Relaxed structures: amorphous Ge35As17Se48

A learned potential made each cell by melting and quenching, and DFT then relaxed it at 0 K.

A cell of the glass, with its volume free (As16Ge34Se47), relaxed in r2SCAN+rVV10:
97
Lattice="13.7868 0 0 0 13.7868 0 0 0 13.7868" pbc="T T T"
As 13.128 7.255 0.133
Se 13.571 11.309 0.174
Se 6.387 11.662 0.529
Ge 9.512 0.695 0.584
Se 6.832 4.916 0.596
Se 2.977 9.187 0.901
Se 3.508 2.276 1.219
Ge 12.65 5.117 1.199
As 11.373 8.567 1.168
Se 11.757 0.935 1.354
Ge 3.902 13.599 1.401
Ge 9.797 6.879 1.583
Se 10.363 4.623 1.735
Se 7.605 1.327 1.851
As 5.033 8.485 2.058
Ge 5.429 10.834 2.534
As 8.771 9.874 2.646
Ge 13.695 11.284 2.582
Se 1.755 12.816 2.99
Se 0.436 9.015 3.109
Se 8.248 7.55 3.205
Se 0.009 5.377 3.303
Se 3.22 5.93 3.84
Se 11.825 12.149 3.762
Se 7.226 10.945 4.132
Ge 3.635 11.699 4.116
Ge 10.667 10.11 4.254
Ge 4.185 8.064 4.361
As 11.934 6.124 4.627
Se 4.666 0.043 4.726
Se 11.957 2.19 4.663
Se 1.923 2.815 4.81
Ge 12.534 8.573 4.755
Se 5.955 3.338 5.123
Se 8.901 0.588 5.342
As 2.904 9.831 5.584
Ge 4.543 5.184 5.674
Se 5.855 7.191 5.87
Ge 13.623 3.168 5.985
Ge 2.986 1.085 6.092
Se 9.583 10.318 6.373
Ge 10.549 1.856 6.641
Se 1.62 13 6.588
As 13.112 5.507 6.699
Se 13.419 9.45 6.812
Se 9.043 4.534 6.928
Se 2.049 7.14 7.208
Ge 7.554 0.455 7.27
Ge 6.248 2.643 7.439
As 11.724 13.291 7.404
Ge 11.601 10.818 7.496
As 6.31 12.108 7.513
As 2.916 4.87 7.552
Ge 4.526 9.873 7.688
Se 3.974 1.974 8.098
Ge 11.033 5.217 8.072
Ge 0.138 0.098 8.195
Se 0.162 2.455 8.243
Se 6.935 8.846 8.645
Se 10.824 7.527 8.7
Ge 8.202 3.491 9.025
Ge 3.51 7.859 8.982
As 7.856 10.987 9.136
Se 4.371 5.629 9.347
Se 3.427 11.308 9.41
Se 8.759 0.578 9.452
As 5.089 13.016 9.517
Ge 10.855 13.201 9.699
Ge 8.728 7.755 9.903
Se 11.341 3.912 10.036
As 11.272 10.719 9.958
Se 13.658 10.916 10.239
Ge 0.286 6.241 10.332
As 0.563 13.225 10.533
Se 8.017 5.576 10.65
Se 1.818 8.17 11
Se 2.161 2.711 11.114
Se 6.74 11.974 11.121
As 12.346 0.572 11.343
As 12.077 7.102 11.706
Se 5.852 1.939 11.909
Ge 10.327 5.122 11.967
Se 8.767 8.91 11.978
Ge 1.211 4.665 12.187
Ge 5.633 5.309 12.217
Se 5.518 7.881 12.187
Ge 11.125 9.448 12.327
Ge 4.865 10.861 12.529
Se 9.264 2.227 12.562
Ge 3.608 1.741 12.737
Se 3.138 13.172 12.808
Ge 3.287 7.644 12.856
Ge 11.993 13.032 13.438
Se 13.496 3.397 13.594
Se 9.732 12.238 13.563
Ge 7.213 2.711 13.722
Se 2.978 5.448 13.695

A cell of the glass, with its volume free (As18Ge36Se49), relaxed in r2SCAN+rVV10:
103
Lattice="14.2463 0 0 0 14.2463 0 0 0 14.2463" pbc="T T T"
Se 3.151 13.432 0.311
Ge 8.017 1.627 0.407
Se 13.109 6.698 0.616
Se 1.452 9.612 0.708
Ge 10.272 0.479 0.907
Se 11.609 2.365 1.715
Se 3.272 2.582 1.704
Se 6.337 5.014 1.653
As 11.895 10.025 1.727
Se 6.351 11.736 1.828
As 13.046 12.234 1.758
Ge 0.669 7.652 1.922
Ge 9.453 10.96 2.021
Se 4.555 8.123 2.055
Ge 4.498 13.457 2.449
Se 6.928 1.423 2.554
As 10.838 13.076 2.594
Ge 5.329 3.196 2.744
Se 8.25 7.672 3.101
Ge 5.163 10.156 3.105
Ge 2.236 6.003 3.155
Ge 6.083 6.701 3.248
Se 3.064 11.351 3.261
Ge 13.417 8.959 3.421
Se 0.104 4.668 3.711
Ge 9.649 1.181 3.826
As 12.167 1.566 3.944
Se 9.244 3.744 4.462
Se 9.437 10.932 4.536
Se 13.976 10.885 4.658
Se 12.127 7.608 4.961
Ge 8.07 9.072 4.997
As 11.611 3.748 5.068
Se 1.645 14.039 5.063
As 5.316 3.492 5.24
Se 1.927 7.479 5.159
Ge 14.135 6.341 5.343
Se 5.436 5.895 5.393
Se 5.771 9.639 5.351
Ge 3.238 12.339 5.454
Se 2.939 3.392 5.676
Se 5.368 13.393 5.715
Se 8.445 0.447 5.968
Se 11.938 13.15 6.219
Ge 12.129 10.569 6.285
Ge 2.584 1.259 6.714
Se 8.606 7.522 6.725
Ge 8.682 2.789 6.81
Se 2.62 10.658 6.936
Se 11.266 2.259 7.102
Se 13.92 5.279 7.497
As 4.802 0.492 7.625
Ge 13.873 13.682 7.708
Ge 10.074 13.87 7.847
As 8.503 11.847 7.855
Se 0.578 1.691 7.95
Se 13.803 10.31 8.521
Ge 1.351 12.014 8.511
As 12.688 6.944 8.73
As 9.996 10.151 8.756
Ge 8.158 8.51 8.856
Se 5.902 9.332 8.911
As 10.665 5.546 8.98
Ge 4.848 12.671 9.127
Ge 11.492 3.254 9.295
Se 6.851 4.89 9.358
As 7.299 13.038 9.696
Se 12.468 13.729 9.742
Se 3.737 2.782 9.984
Se 9.581 2.222 10.332
Ge 12.786 11.452 10.369
As 0.837 4.828 10.485
Se 3.575 6.723 10.506
Ge 7.963 6.69 10.512
Ge 3.021 11.367 10.48
Ge 4.884 4.786 10.671
Ge 13.428 2.999 10.871
As 13.456 6.574 11.106
Se 10.743 10.499 11.052
Se 3.875 13.597 11.221
As 10.165 6.114 11.316
Ge 6.084 9.655 11.262
Se 0.873 8.305 11.369
As 0.631 0.98 11.466
Se 7.518 11.585 11.585
Ge 2.592 2.386 12.056
Ge 9.995 3.772 12.088
As 0.124 11.759 12.183
Se 7.042 7.815 12.396
Se 4.186 10.05 12.631
Se 1.52 4.46 12.815
Se 12.211 3.493 12.875
Se 5.202 4.646 12.964
Ge 3.384 6.398 12.98
Se 10.811 13.897 12.967
Se 6.245 1.087 13.088
Ge 14.152 9.552 13.171
Ge 5.221 12.435 13.198
Ge 12.958 13.138 13.687
Se 0.041 0.912 13.786
As 12.026 8.613 13.936
Ge 3.958 1.419 13.951
Se 8.675 3.888 14.056

A cell of the glass, with its volume free (As16Ge34Se47), relaxed in r2SCAN+rVV10:
97
Lattice="14.0265 0 0 0 14.0265 0 0 0 14.0265" pbc="T T T"
Se 11.265 1.188 0.227
Ge 6.335 8.04 0.234
As 4.946 4.039 0.268
Se 1.876 5.247 0.393
Se 0.394 13.342 0.412
As 13.068 7.899 0.49
Ge 0.63 10.997 0.545
Se 7.351 4.325 0.713
Se 7.718 0.548 0.91
Se 6.5 10.59 0.889
Ge 4.232 11.177 1.391
Se 3.974 13.52 1.412
As 11.151 8.138 2.088
Se 4.635 2.701 2.204
As 0.797 8.063 2.307
Se 1.421 1.987 2.386
Ge 1.185 4.332 2.432
Ge 7.096 2.296 2.483
Se 12.877 4.593 2.735
Se 6.498 7.707 2.682
Se 9.785 5.146 2.804
Ge 7.476 5.615 2.808
As 11.787 10.438 2.817
As 0.237 10.375 2.906
Ge 12.875 6.921 3.359
Se 3.785 10.405 3.588
Se 11.898 1.017 3.87
As 6.034 0.091 4.057
Se 2.437 5.401 4.204
Ge 0.153 1.33 4.272
Se 8.283 0.064 4.915
Se 6.912 4.792 4.949
Ge 5.229 11.809 4.874
As 1.367 13.289 4.886
Se 9.621 8.191 5.011
Ge 11.433 9.763 5.121
Ge 9.371 4.399 5.164
Se 7.11 10.404 5.295
Ge 11.552 2.812 5.563
Se 4.9 1.478 5.694
As 12.711 6.368 5.752
Ge 0.888 5.01 5.947
Se 1.502 9.189 5.889
Se 0.309 2.732 6.282
Ge 8.343 12.169 6.281
Ge 3.097 0.147 6.449
Ge 13.264 8.639 6.423
Se 10.756 11.746 6.392
As 10.302 6.448 6.543
Se 13.937 12.609 6.653
Ge 3.274 7.454 6.83
As 3.835 11.887 6.906
Se 11.111 1.157 7.32
Ge 1.238 10.913 7.912
Se 8.2 3.516 8
Se 1.757 5.849 7.972
Se 2.336 1.425 8.33
Ge 10.587 9.976 8.44
Se 7.719 12.78 8.52
Se 5.734 5.569 8.562
Se 13.06 9.319 8.647
As 6.001 9.458 8.74
Ge 5.523 11.87 8.654
Ge 10.234 2.703 8.818
Se 11.893 4.441 8.862
Se 3.676 8.718 9.082
Ge 3.894 3.862 9.851
Se 11.05 11.859 9.906
Se 9.998 7.441 10.002
Ge 7.468 4.536 10.147
Ge 2.705 0.2 10.32
Ge 5.037 6.977 10.356
Se 6.005 2.413 10.502
Se 4.467 12.609 10.662
As 12.893 0.05 10.758
Se 9.747 1.497 10.803
Ge 11.554 5.761 10.833
Se 0.902 12.728 10.773
As 6.239 9.057 11.188
Se 13.78 6.328 11.338
Se 13.53 2.33 11.45
Ge 8.713 8.762 11.59
Se 3.708 5.641 11.693
Ge 9.852 11.008 11.745
Se 2.738 1.939 12.012
Ge 11.312 2.489 12.289
Se 8.477 12.814 12.322
Se 10.435 4.678 12.649
Ge 6.332 11.753 12.604
Ge 5.077 2.048 12.71
As 13.219 9.846 12.948
Ge 12.378 13.369 13.175
Ge 13.459 5.365 13.636
As 11.281 11.181 13.731
Se 8.809 7.96 13.788
Ge 5.741 13.932 13.82
Se 2.763 10.068 13.915

A cell of the glass, with its volume free (As18Ge36Se49), relaxed in r2SCAN+rVV10:
103
Lattice="14.2677 0 0 0 14.2677 0 0 0 14.2677" pbc="T T T"
Se 3.627 0.997 0.058
Se 2.97 8.544 0.17
Ge 5.142 13.453 0.219
Ge 7.872 10.361 0.502
Ge 14.044 6.893 0.643
Ge 11.547 12.229 0.96
As 8.892 4.944 1.188
As 5.407 10.417 1.172
Se 14.218 4.357 1.388
As 7.864 8.087 1.553
Se 1.635 11.812 1.616
Se 8.912 12.243 1.695
Ge 3.649 4.371 1.835
Ge 10.718 3.416 1.944
Ge 1.666 9.341 2.028
Se 6.204 2.25 2.315
As 13.689 8.561 2.252
Se 13.738 0.329 2.386
Se 9.727 6.878 2.414
Se 5.435 12.507 2.413
As 5.453 6.151 2.587
Ge 13.691 12.168 2.745
Ge 7.128 4.361 2.834
Se 9.926 1.459 3.086
Ge 12.498 4.786 3.214
Se 2.09 5.826 3.294
Se 2.704 1.115 3.396
Se 7.13 9.221 3.534
Ge 8.704 11.011 3.791
Se 3.14 9.495 3.876
Ge 2.848 12.011 3.915
Ge 12.065 0.892 3.985
Se 10.849 9.995 3.982
Ge 4.991 1.473 4.349
As 4.059 5.855 4.557
Se 13.049 2.94 4.831
Se 8.149 4.016 4.987
Ge 1.097 1.565 5.102
Se 0.423 11.915 5.096
Ge 4.125 3.538 5.525
As 8.241 0.162 5.839
Ge 11.676 11.274 5.813
As 7.597 12.014 5.81
Ge 12.178 13.735 6.078
As 6.881 5.618 6.22
Se 1.959 3.369 6.445
Se 10.074 7.143 6.364
Ge 3.843 7.381 6.584
Se 1.557 7.972 6.614
Se 5.357 9.246 6.698
Ge 0.434 13.847 6.66
Se 4.533 0.28 7.148
Se 12.897 9.742 7.137
As 9.604 11.64 7.169
As 5.532 3.991 7.489
As 10.083 14.041 7.524
Ge 8.743 5.756 7.777
Ge 6.85 0.609 7.893
Se 13.132 5.521 8.037
Se 9.509 3.471 8.087
Ge 11.102 8.468 8.058
As 2.864 11.193 8.318
Ge 4.406 5.901 8.475
Ge 0.845 6.763 8.545
Ge 4.487 13.004 8.947
As 5.851 9.527 9.055
As 9.464 10.04 9.075
Se 6.886 12.835 9.232
Se 1.189 1.579 9.308
Ge 7.213 2.735 9.397
Se 0.965 11.898 9.644
Se 2.447 5.411 9.693
As 12.092 6.896 9.743
Se 11.793 1.456 9.767
Ge 5.986 7.215 9.877
Se 8.313 6.546 9.975
Se 3.654 9.683 10.037
Se 14.095 8.154 10.202
Se 11.334 10.976 10.236
Ge 10.489 3.532 10.493
Ge 1.666 13.934 10.675
Ge 9.781 14.212 10.671
Se 4.634 1.814 10.795
Ge 13.818 1.802 10.991
As 4.028 13.784 11.218
Se 8.69 2.017 11.436
Se 13.98 4.062 11.652
Ge 4.556 5.006 11.937
Se 5.381 7.356 12.136
Se 8.094 10.552 12.405
Ge 10.388 11.207 12.432
Se 0.122 0.05 12.464
Se 10.627 13.496 13.001
Ge 5.475 1.889 13.067
As 1.611 7.053 13.21
Se 4.498 11.466 13.416
Se 7.062 0.177 13.513
Se 6.273 4.037 13.451
Ge 12.788 4.217 13.682
Se 2.73 4.958 13.719
Se 12.008 6.446 13.696
Se 11.275 2.495 14.013
Se 11.731 10.096 14.027

A cell of the glass, with its volume free (As16Ge34Se47), relaxed in r2SCAN+rVV10:
97
Lattice="13.7487 0 0 0 13.7487 0 0 0 13.7487" pbc="T T T"
Ge 11.516 7.258 0.007
Ge 9.622 4.118 0.105
Se 0.136 7.7 0.051
Se 10.321 9.191 0.499
Ge 1.332 0.526 0.916
Ge 1.272 4.663 1.156
Se 7.941 0.037 1.305
Se 7.513 3.583 1.298
Se 3.703 3.85 1.278
Se 5.284 11.066 1.329
Se 10.978 5.475 1.548
Ge 11.91 1.686 1.696
Se 3.437 7.789 1.771
As 7.08 6.005 1.87
Ge 4.146 13.079 1.931
As 7.519 11.489 2.021
As 0.449 2.366 2.217
Se 11.549 13.114 2.283
Ge 4.601 5.715 2.363
Se 1.897 12.485 2.54
Se 13.744 9.427 2.765
Ge 9.542 0.333 3.096
Se 10.306 2.55 3.296
As 10.436 8.47 3.257
Se 0.847 5.639 3.531
Ge 1.71 7.843 3.456
As 7.964 8.414 3.721
Se 5.149 0.433 3.764
As 8.116 5.99 4.075
Ge 6.753 12.444 4.173
Se 10.639 10.635 4.277
Ge 4.854 8.723 4.603
Se 4.192 5.289 4.68
Ge 12.954 10.337 4.841
Se 11.473 5.071 5.112
Ge 2.144 12.922 5.193
Se 8.615 13.502 5.206
Se 2.056 1.824 5.398
Ge 11.199 7.49 5.472
Se 2.558 8.812 5.46
As 13.569 2.854 5.628
Ge 6.267 5.785 5.694
Se 13.493 12.477 5.703
Se 5.842 10.943 5.774
Ge 7.824 9.304 6.188
As 0.349 5.177 6.538
Se 13.026 8.631 6.535
Se 5.471 2.243 6.593
Se 5.836 7.846 6.86
Ge 10.604 4.828 7.33
Se 9.549 7.067 7.272
As 8.971 2.97 7.483
Ge 6.737 4.112 7.513
Se 2.552 4.869 7.556
Ge 2.953 2.386 7.7
Se 3.907 13.043 7.903
As 13.226 2.401 8.065
As 11.145 1.039 8.209
Se 10.065 10.637 8.449
Ge 5.534 0.899 8.626
As 12.671 4.691 8.671
Se 7.528 13.34 8.694
Se 1.271 11.185 8.905
Ge 7.294 10.267 9.275
Ge 10.331 8.294 9.416
As 12.651 13.256 9.388
Se 5.739 4.585 9.633
As 9.933 2.588 9.753
Se 0.783 7.706 9.795
Ge 3.048 6.271 9.911
Se 7.843 7.835 9.855
Se 4.715 9.812 9.86
Ge 2.788 12.717 10.019
Ge 11.103 11.65 10.319
Ge 8.548 0.669 10.57
Ge 4.841 2.427 10.551
Se 1.911 1.171 10.687
Ge 0.79 9.924 10.807
Ge 13.464 0.627 11.416
Se 1.813 4.777 11.531
Se 11.575 6.066 11.643
Ge 3.996 8.204 11.59
Se 12.344 10.11 11.733
Ge 4.335 11.552 11.669
Ge 0.186 6.446 11.775
Se 7.684 11.024 11.765
Se 6.721 1.496 11.978
Se 12.646 2.798 12.037
Se 8.571 5.081 11.965
As 9.536 12.561 11.996
Ge 8.119 8.312 12.312
Se 2.414 10.15 12.6
Ge 6.415 4.087 12.721
Se 5.792 7.984 13.168
As 10.744 1.959 13.265
Se 13.632 12.926 13.317
Se 3.555 0.578 13.736

A cell of the glass, with its volume free (As18Ge36Se49), relaxed in r2SCAN+rVV10:
103
Lattice="14.1168 0 0 0 14.1168 0 0 0 14.1168" pbc="T T T"
Ge 7.055 14.093 0.281
Se 1.365 8.096 0.549
Ge 10.654 12.344 0.467
Se 5.81 5.673 0.789
Ge 8.29 5.927 1.231
Se 0.559 4.456 1.256
Se 12.263 13.924 1.406
As 9.922 8.91 1.502
Ge 10.105 1.733 1.92
Ge 11.235 6.78 1.886
As 6.699 10.56 1.967
Se 8.975 12.638 2.011
Se 3.252 12.188 2.089
Se 4.615 9.289 2.26
Se 6.114 0.474 2.47
Se 8.608 3.898 2.604
Ge 5.429 7.118 2.593
Se 1.977 1.255 2.967
Se 12.122 2.93 3.025
Se 13.283 7.44 3.011
Ge 5.417 12.416 3.079
As 3.803 4.159 3.161
As 10.316 10.22 3.531
Se 7.684 7.18 3.562
Ge 10.572 4.918 3.714
Ge 7.911 9.618 3.933
Se 3.763 6.345 4.099
Ge 2.308 13.251 4.147
Se 5.64 3.13 4.355
Ge 2.224 2.966 4.612
Ge 12.043 8.676 4.587
Se 12.811 13.925 4.921
Ge 7.981 1.098 5.082
Se 0.508 4.624 5.081
As 13.493 10.556 5.215
Ge 11.974 1.993 5.274
Se 5.127 13.061 5.481
Se 3.311 9.775 5.593
Se 9.122 13.234 5.904
Se 9.835 2.622 6.117
Se 7.213 9.753 6.25
Se 10.841 7.478 6.259
Ge 5.715 4.005 6.541
Ge 5.155 10.907 6.622
Ge 13.513 3.32 6.687
Ge 1.332 10.474 6.747
Se 7.151 5.891 6.778
Ge 2.962 2.247 6.869
As 11.886 11.028 6.982
Ge 13.073 13.146 7.183
Se 0.622 7.165 7.308
Se 6.703 2.017 7.533
Se 3.661 4.461 7.548
Se 1.318 12.735 7.591
Ge 9.582 0.55 7.842
Ge 4.656 0.556 7.785
Ge 12.455 6.783 7.863
Se 0.897 2.056 8.056
Se 12.235 4.472 8.376
Se 11.99 0.536 8.619
As 1.105 9.074 8.71
Ge 6.369 6.567 8.904
Se 4.165 7.42 8.895
Ge 12.938 9.91 8.953
Ge 8.935 3.937 9.134
As 4.954 11.405 9.102
Se 9.161 11.874 9.075
Se 7.857 8.217 9.699
Se 11.811 7.99 9.811
Ge 4.589 1.406 10.182
Ge 4.621 9.275 10.346
Ge 7.1 11.742 10.347
Se 6.604 4.643 10.4
Se 8.852 1.851 10.645
Se 2.351 0.244 10.653
Se 12.909 11.54 10.713
Se 10.276 5.228 10.818
Ge 10.559 11.561 10.991
Ge 2.494 2.839 11.088
Se 6.256 13.865 11.331
As 0.024 3.494 11.502
As 0.8 5.842 11.509
Ge 11.3 1.486 11.646
As 6.508 8.406 11.71
Se 2.721 9.546 11.758
As 8.293 5.452 12.082
Se 3.112 5.696 12.216
As 9.84 9.568 12.169
Se 9.969 13.412 12.446
As 7.509 10.494 12.545
Ge 8.44 3.058 12.725
Ge 2.962 14.013 12.955
As 5.074 12.791 13.208
As 3.378 7.84 13.366
As 13.472 0.472 13.532
Se 3.012 2.247 13.618
Se 11.905 6.584 13.672
Ge 0.58 2.726 13.758
Se 10.657 2.863 13.766
Ge 0.114 6.238 13.819
Se 6.539 2.423 13.865
As 11.427 10.055 14.025
Se 1.062 12.976 13.953
